Relaxed structures: F-43m GaAs(110) on R-3m KBiS2(10-14)

3 cells of GaAs(110) on 2 of KBiS2(10-14), with [1-10] along [1-210]; the film is strained by +3.3% and +2.8% in the plane and −1.4% along its normal. The learned potential PET-MAD placed the film on the substrate, for up to three pairs of terminations. DFT then relaxed up to 6 Å on each side of the interface, with the rest of the substrate held and the rest of the film rigid, and the same atoms of each slab alone.

The interface (36 As, 14 Bi, 36 Ga, 14 K and 28 S atoms), relaxed in r2SCAN+rVV10:
128
Lattice="4.1079 0 0 0 17.5032 0 0 0 56" pbc="T T F"
K 0.004 5.927 6.598
K 0.004 14.679 6.598
S 2.053 8.368 6.7
S 2.053 17.12 6.7
Bi 4.105 1.424 6.893
S 2.055 3.549 6.947
Bi 4.105 10.175 6.893
S 2.055 12.301 6.947
S 0.002 1.493 9.5
S 0.002 10.245 9.5
Bi 2.055 3.572 9.621
Bi 2.055 12.323 9.621
S 0.002 5.46 9.842
K 2.058 7.834 9.753
S 0.002 14.211 9.842
K 2.058 16.585 9.753
S 2.054 3.449 12.601
S 2.054 12.2 12.601
K 0 1.039 12.744
Bi 0 5.415 12.744
K 0 9.791 12.744
Bi 0 14.166 12.744
S 2.054 7.381 12.887
S 2.054 16.132 12.887
S 0 5.377 15.59
S 0 14.128 15.59
K 2.054 2.967 15.733
Bi 2.054 7.343 15.733
K 2.054 11.719 15.733
Bi 2.054 16.095 15.733
S 0 0.557 15.876
S 0 9.309 15.876
S 2.054 7.305 18.58
S 2.054 16.057 18.58
Bi 0 0.519 18.723
K 0 4.895 18.723
Bi 0 9.271 18.723
K 0 13.647 18.723
S 2.054 2.486 18.866
S 2.054 11.237 18.866
S 0.003 9.233 21.502
S 0.002 0.509 21.576
Bi 2.049 11.298 21.559
S 0.002 13.112 21.705
K 2.056 15.589 21.731
Bi 2.055 2.428 21.772
K 2.057 6.831 21.913
S 0.002 4.454 22.117
S 2.056 2.257 24.424
K 0.002 9.165 24.687
K 0.002 0.028 24.797
Bi 0.001 4.149 24.829
S 2.056 15.324 24.833
Bi 0.002 13.55 24.937
S 2.056 6.055 25.171
S 2.056 11.425 25.378
As 0 2.134 27.449
Ga 2.056 6.638 27.528
As 0.002 7.951 27.522
Ga 2.057 12.057 27.629
As 0.003 13.437 27.694
Ga 2.054 0.944 28.04
As 2.056 4.918 29.392
Ga 0.002 3.524 29.523
Ga 0.002 15.103 29.472
As 2.056 16.526 29.494
Ga 0.003 9.181 29.569
As 2.056 10.578 29.562
Ga 2.056 6.327 31.45
Ga 2.056 12.164 31.44
Ga 2.056 0.536 31.5
As 0.002 1.966 31.456
As 0.002 7.731 31.528
As 0.002 13.621 31.456
Ga 0.001 3.425 33.439
As 2.056 4.858 33.439
Ga 0.001 9.259 33.439
As 2.056 10.693 33.439
Ga 0.001 15.093 33.439
As 2.056 16.527 33.439
Ga 2.055 0.507 35.409
As 0.002 1.941 35.409
Ga 2.055 6.342 35.409
As 0.002 7.776 35.409
Ga 2.055 12.176 35.409
As 0.002 13.61 35.409
Ga 0.001 3.425 37.379
As 2.056 4.858 37.378
Ga 0.001 9.259 37.379
As 2.056 10.693 37.378
Ga 0.001 15.093 37.379
As 2.056 16.527 37.378
Ga 2.055 0.507 39.348
As 0.002 1.941 39.348
Ga 2.055 6.342 39.348
As 0.002 7.776 39.348
Ga 2.055 12.176 39.348
As 0.002 13.61 39.348
Ga 0.001 3.425 41.318
As 2.056 4.858 41.317
Ga 0.001 9.259 41.318
As 2.056 10.693 41.317
Ga 0.001 15.093 41.318
As 2.056 16.527 41.317
Ga 2.055 0.507 43.287
As 0.002 1.941 43.287
Ga 2.055 6.342 43.287
As 0.002 7.776 43.287
Ga 2.055 12.176 43.287
As 0.002 13.61 43.287
Ga 0.004 3.435 45.246
Ga 0.004 9.27 45.246
Ga 0.004 15.104 45.246
As 2.058 4.881 45.267
As 2.058 10.715 45.267
As 2.058 16.549 45.267
As 0.006 1.925 47.223
As 0.006 7.759 47.223
As 0.006 13.593 47.223
Ga 2.061 0.498 47.3
Ga 2.061 6.332 47.3
Ga 2.061 12.166 47.3
Ga 0.001 3.829 48.74
Ga 0.001 9.663 48.74
Ga 0.001 15.498 48.74
As 2.056 5.011 49.392
As 2.056 10.845 49.392
As 2.056 16.679 49.392

The strained slab of F-43m GaAs(110) alone (36 As and 36 Ga atoms), relaxed in r2SCAN+rVV10:
72
Lattice="4.1079 0 0 0 17.5032 0 0 0 35.84" pbc="T T F"
As 0 2.086 6.891
As 0 7.921 6.891
As 0 13.755 6.891
Ga 2.053 0.905 7.544
Ga 2.053 6.739 7.544
Ga 2.053 12.573 7.543
Ga 0.005 3.408 8.983
Ga 0.005 9.243 8.983
Ga 0.005 15.077 8.983
As 2.058 4.834 9.06
As 2.058 10.668 9.06
As 2.058 16.503 9.06
Ga 2.056 0.511 11.037
As 0.002 1.957 11.015
Ga 2.056 6.346 11.037
As 0.002 7.791 11.015
Ga 2.056 12.18 11.037
As 0.002 13.625 11.015
Ga 4.107 3.418 12.996
As 2.054 4.852 12.996
Ga 4.107 9.252 12.996
As 2.054 10.686 12.996
Ga 4.107 15.087 12.996
As 2.054 16.521 12.996
Ga 2.053 0.501 14.966
As 0 1.935 14.965
Ga 2.053 6.335 14.966
As 0 7.769 14.965
Ga 2.053 12.169 14.966
As 0 13.603 14.965
Ga 4.107 3.418 16.935
As 2.054 4.852 16.935
Ga 4.107 9.252 16.935
As 2.054 10.686 16.935
Ga 4.107 15.087 16.935
As 2.054 16.521 16.935
Ga 2.053 0.501 18.905
As 0 1.935 18.905
Ga 2.053 6.335 18.905
As 0 7.769 18.905
Ga 2.053 12.169 18.905
As 0 13.603 18.905
Ga 4.107 3.418 20.875
As 2.054 4.852 20.874
Ga 4.107 9.252 20.875
As 2.054 10.686 20.874
Ga 4.107 15.087 20.875
As 2.054 16.521 20.874
Ga 2.053 0.501 22.844
As 0 1.935 22.844
Ga 2.053 6.335 22.844
As 0 7.769 22.844
Ga 2.053 12.169 22.844
As 0 13.603 22.844
Ga 0.002 3.429 24.803
As 2.056 4.874 24.824
Ga 0.002 9.263 24.803
As 2.056 10.708 24.824
Ga 0.002 15.097 24.803
As 2.056 16.543 24.824
As 0.004 1.918 26.78
As 0.004 7.752 26.78
As 0.004 13.587 26.78
Ga 2.059 0.491 26.857
Ga 2.059 6.325 26.857
Ga 2.059 12.16 26.857
Ga 4.106 3.822 28.297
Ga 4.106 9.657 28.297
Ga 4.106 15.491 28.297
As 2.054 5.004 28.949
As 2.054 10.838 28.949
As 2.054 16.673 28.949
